Relaxed structures from a DFT study of an interstitial N2 molecule in amorphous Ga2O3

They can include metastable forms and reference structures, such as a clean host or a free molecule. Learned potentials proposed many of the starting structures, and made any amorphous part.

A periodic cell (Ga72N2O108), relaxed in r2SCAN:
182
Lattice="12.8044 0 0 0 12.8044 0 0 0 12.8044" pbc="T T T"
O 8.553 9.34 0.016
O 0.148 11.797 0.043
Ga 8.033 1.916 0.228
O 6.269 1.322 0.284
Ga 2.886 7.653 0.34
O 10.28 12.167 0.275
O 11.499 2.212 0.379
O 5.363 11.091 0.426
Ga 1.882 12.672 0.479
O 11.769 8.76 0.685
Ga 11.728 0.397 0.757
O 3.725 2.513 0.807
O 4.344 6.383 0.85
Ga 8.746 11.123 0.781
Ga 9.924 8.572 1.047
Ga 7.29 5.045 1.146
O 4.017 8.938 1.13
Ga 12.576 7.168 1.218
O 2.514 11.039 1.249
Ga 5.359 2.305 1.629
O 1.531 7.467 1.55
O 0.995 3.374 1.72
O 6.872 6.703 1.836
O 8.521 1.7 2.002
O 5.924 4.068 2.007
Ga 5.14 7.658 1.995
O 7.44 11.799 2.026
O 2.069 0.724 2.123
O 9.569 10.113 2.189
Ga 5.936 10.758 2.159
O 8.868 4.681 2.321
O 11.744 5.773 2.279
N 0.172 10.304 2.448
Ga 2.486 2.498 2.473
O 12.202 0.552 2.56
O 6.365 9.039 2.631
O 9.514 7.602 2.71
N 12.066 10.847 2.717
Ga 0.346 4.661 2.795
Ga 2.98 10.604 2.921
Ga 7.712 7.824 2.998
O 5.737 1.218 3.069
Ga 10.089 5.899 3.084
Ga 7.596 0.479 3.207
Ga 9.016 3.059 3.156
Ga 4.719 4.898 3.216
O 4.627 11.378 3.315
O 3.57 3.566 3.398
O 1.64 5.789 3.519
Ga 1.619 7.655 3.473
O 4.654 6.75 3.631
O 12.635 8.04 3.589
Ga 0.989 0.347 3.692
O 2.965 8.919 3.732
O 9.413 12.589 3.756
Ga 10.977 0.727 3.932
Ga 9.562 10.741 3.887
O 1.866 11.524 4.121
O 10.476 2.493 4.175
O 1.905 1.752 4.438
O 0.165 3.858 4.401
O 7.806 2.386 4.467
Ga 4.99 12.798 4.515
O 7.452 7.247 4.745
O 5.797 4.452 4.78
O 10.043 5.194 4.764
O 6.817 12.499 4.762
Ga 12.122 9.07 4.955
O 12.337 0.204 5.082
Ga 3.939 8.034 5.149
O 8.204 10.155 5.064
O 10.928 10.505 5.094
Ga 6.078 2.715 5.32
Ga 1.219 5.54 5.311
Ga 11.502 3.788 5.505
O 5.512 9.248 5.531
O 4.767 1.496 5.625
Ga 6.287 6 5.574
O 2.068 7.244 5.61
Ga 7.263 8.756 5.83
Ga 2.106 10.887 5.833
Ga 1.603 2.66 5.987
O 10.811 8.21 6.031
O 0.726 9.559 6.016
Ga 8.757 2.107 6.081
O 12.37 5.531 6.149
O 3.945 11.905 6.102
Ga 7.74 11.711 6.151
O 2.236 4.424 6.336
Ga 9.153 5.132 6.379
O 4.852 6.824 6.352
O 8.951 0.359 6.485
O 3.184 9.443 6.53
O 9.904 3.43 6.614
O 12.645 2.755 6.712
Ga 12.342 12.416 6.811
O 7.155 2.697 6.918
O 7.494 5.611 6.914
Ga 4.852 10.29 6.943
Ga 11.546 6.867 7.016
Ga 10.418 9.817 6.953
O 1.332 12.006 7.121
Ga 3.966 0.662 7.254
Ga 1.646 8.357 7.265
O 2.594 1.906 7.418
O 6.309 11.388 7.357
O 7.756 8.303 7.543
O 8.926 10.893 7.528
O 10.115 5.975 7.712
O 11.727 10.917 7.677
O 11.219 0.677 7.879
Ga 2.576 5.188 7.998
O 12.796 7.689 8.043
Ga 4.65 7.329 8.115
O 2.842 6.993 8.246
Ga 9.559 12.636 8.259
O 5.389 0.935 8.434
Ga 12.011 2.294 8.386
O 3.959 4.043 8.476
O 5.049 9.058 8.506
Ga 6.844 2.048 8.612
Ga 7.641 6.669 8.628
O 10.341 9.139 8.783
Ga 1.755 11.311 8.836
O 1.833 9.451 8.937
O 3.266 12.353 8.915
O 7.964 0.571 9.033
Ga 8.47 9.447 8.974
Ga 2.333 2.712 9.117
O 5.793 6.265 9.122
Ga 6.51 12.139 9.098
O 0.715 1.748 9.35
O 10.75 3.229 9.309
O 1.461 4.422 9.259
Ga 10.213 4.975 9.323
O 8.386 5.19 9.482
Ga 11.474 10.654 9.527
Ga 5.264 4.492 9.609
Ga 12.267 7.789 9.833
O 7.075 10.443 9.812
O 6.658 3.314 9.933
O 0.343 11.725 9.949
O 9.957 11.683 9.895
O 8.205 7.877 10.007
O 11.164 6.339 10.175
Ga 5.594 9.399 10.315
Ga 3.833 0.312 10.499
O 1.029 7.061 10.483
Ga 2.404 8.509 10.49
O 3.427 2.15 10.552
Ga 0.272 0.594 10.736
O 5.566 12.533 10.681
O 12.049 9.404 10.785
O 11.307 0.943 10.867
O 3.917 9.868 10.876
Ga 0.85 5.236 10.965
Ga 7.877 4.422 11.118
O 12.4 3.803 11.32
Ga 10.793 2.73 11.362
O 4.73 4.689 11.364
O 3.434 7.211 11.393
Ga 9.67 12.788 11.37
O 9.799 4.404 11.479
O 9.072 1.752 11.568
O 6.053 8.187 11.637
Ga 7.921 7.768 11.843
Ga 5.142 6.489 11.929
O 3.091 12.259 11.934
Ga 3.524 3.416 12.014
Ga 10.772 5.899 11.972
O 1.934 4.263 12.144
O 7.085 5.948 12.06
O 8.012 12.089 12.13
O 1.117 1.316 12.243
O 1.77 9.226 12.166
Ga 0.076 9.949 12.4
Ga 6.247 12.424 12.367
O 12.476 6.05 12.577
Ga 3.639 10.461 12.638
O 9.549 7.019 12.749
Ga 0.458 3.021 12.772
O 7.59 3.653 12.782

A periodic cell (Ga72N2O108), relaxed in HSE06:
182
Lattice="12.8044 0 0 0 12.8044 0 0 0 12.8044" pbc="T T T"
O 8.554 9.331 0.021
O 0.147 11.78 0.058
Ga 8.033 1.929 0.242
O 6.28 1.322 0.295
Ga 2.891 7.665 0.342
O 10.28 12.159 0.273
O 11.514 2.189 0.377
O 5.376 11.102 0.434
Ga 1.878 12.661 0.477
O 11.768 8.753 0.68
Ga 11.728 0.38 0.765
O 3.734 2.511 0.796
O 4.345 6.393 0.843
Ga 8.75 11.112 0.78
Ga 9.923 8.565 1.045
O 4.025 8.939 1.129
Ga 7.29 5.038 1.155
Ga 12.582 7.161 1.194
O 2.531 11.041 1.257
O 1.532 7.455 1.546
Ga 5.355 2.302 1.639
O 0.996 3.385 1.714
O 6.864 6.689 1.842
O 8.514 1.703 2.015
O 5.931 4.061 2.016
Ga 5.137 7.652 1.999
O 7.451 11.781 2.032
O 2.048 0.729 2.115
O 9.573 10.105 2.19
Ga 5.941 10.752 2.163
O 8.873 4.672 2.327
O 11.752 5.782 2.271
Ga 2.476 2.498 2.461
N 0.203 10.292 2.459
O 12.19 0.526 2.571
O 6.369 9.029 2.619
O 9.501 7.586 2.691
N 12.086 10.813 2.705
Ga 0.348 4.668 2.794
Ga 2.986 10.61 2.933
Ga 7.705 7.809 2.994
O 5.742 1.196 3.058
Ga 10.097 5.894 3.072
Ga 7.595 0.466 3.198
Ga 9.009 3.056 3.171
Ga 4.725 4.89 3.224
O 4.636 11.374 3.321
O 3.594 3.541 3.367
O 1.637 5.792 3.525
Ga 1.616 7.655 3.467
O 4.647 6.74 3.623
O 12.643 8.043 3.609
Ga 0.983 0.348 3.694
O 2.964 8.916 3.728
O 9.413 12.586 3.763
Ga 10.973 0.725 3.941
Ga 9.557 10.739 3.885
O 1.877 11.535 4.131
O 10.472 2.489 4.176
O 1.877 1.769 4.429
O 0.151 3.878 4.397
O 7.799 2.41 4.484
Ga 5.005 12.8 4.513
O 7.441 7.256 4.742
O 5.785 4.457 4.797
O 10.047 5.203 4.756
O 6.826 12.504 4.761
Ga 12.127 9.071 4.969
O 12.333 0.198 5.088
O 8.202 10.162 5.069
O 10.921 10.493 5.087
Ga 3.93 8.039 5.151
Ga 6.078 2.726 5.344
Ga 1.214 5.55 5.314
Ga 11.499 3.797 5.504
O 5.506 9.25 5.535
O 4.779 1.493 5.623
Ga 6.288 6.006 5.577
O 2.071 7.249 5.612
Ga 7.256 8.764 5.824
Ga 2.105 10.89 5.841
Ga 1.595 2.664 5.986
O 0.731 9.56 6.026
Ga 8.746 2.118 6.09
O 12.369 5.543 6.149
O 10.823 8.22 6.051
O 3.948 11.909 6.112
Ga 7.74 11.72 6.154
O 2.22 4.427 6.339
O 4.859 6.839 6.345
Ga 9.165 5.146 6.372
O 8.938 0.375 6.495
O 3.184 9.448 6.528
O 9.899 3.44 6.6
O 12.639 2.763 6.708
Ga 12.341 12.415 6.816
O 7.15 2.703 6.934
O 7.509 5.623 6.901
Ga 4.852 10.293 6.941
Ga 11.554 6.873 7.027
Ga 10.41 9.827 6.953
O 1.326 11.997 7.13
Ga 3.968 0.664 7.253
Ga 1.652 8.359 7.269
O 2.596 1.909 7.411
O 6.308 11.391 7.357
O 7.744 8.307 7.535
O 8.922 10.907 7.522
O 10.126 5.971 7.709
O 11.718 10.921 7.677
O 11.215 0.679 7.872
Ga 2.577 5.179 7.998
Ga 4.647 7.334 8.105
O 12.801 7.693 8.053
O 2.846 6.983 8.231
Ga 9.554 12.641 8.261
O 5.388 0.932 8.431
Ga 12.005 2.295 8.378
O 3.961 4.046 8.476
O 5.037 9.06 8.507
Ga 6.837 2.048 8.623
Ga 7.637 6.673 8.624
O 10.315 9.162 8.78
Ga 1.749 11.309 8.845
O 1.849 9.45 8.946
O 3.251 12.361 8.927
O 7.957 0.574 9.033
Ga 8.452 9.449 8.962
Ga 2.33 2.703 9.114
O 5.792 6.264 9.099
Ga 6.508 12.142 9.097
O 0.708 1.747 9.338
O 10.76 3.24 9.304
O 1.472 4.411 9.261
Ga 10.212 4.976 9.318
O 8.391 5.204 9.484
Ga 11.457 10.647 9.522
Ga 5.263 4.502 9.604
Ga 12.294 7.773 9.846
O 7.06 10.443 9.8
O 6.662 3.332 9.924
O 9.96 11.699 9.894
O 8.193 7.883 9.996
O 0.335 11.723 9.95
O 11.166 6.339 10.167
Ga 5.587 9.396 10.312
Ga 3.831 0.308 10.506
O 3.424 2.146 10.546
O 1.045 7.04 10.487
Ga 2.408 8.518 10.505
Ga 0.26 0.597 10.721
O 5.569 12.545 10.684
O 12.056 9.396 10.771
O 11.3 0.949 10.862
O 3.921 9.869 10.895
Ga 0.854 5.216 10.966
Ga 7.878 4.436 11.118
O 12.399 3.795 11.33
Ga 10.795 2.727 11.366
O 4.723 4.697 11.354
O 3.44 7.227 11.399
Ga 9.67 12.788 11.378
O 9.8 4.402 11.471
O 9.08 1.747 11.594
O 6.057 8.179 11.62
Ga 7.923 7.769 11.832
Ga 5.142 6.493 11.931
O 3.103 12.261 11.948
Ga 3.53 3.412 12.006
Ga 10.766 5.9 11.957
O 1.933 4.239 12.136
O 7.084 5.951 12.06
O 8.016 12.079 12.134
O 1.111 1.296 12.23
O 1.758 9.216 12.171
Ga 0.07 9.943 12.392
Ga 6.256 12.431 12.366
O 12.467 6.049 12.561
O 9.552 7.025 12.729
Ga 3.661 10.471 12.652
Ga 0.461 3 12.769
O 7.598 3.662 12.78
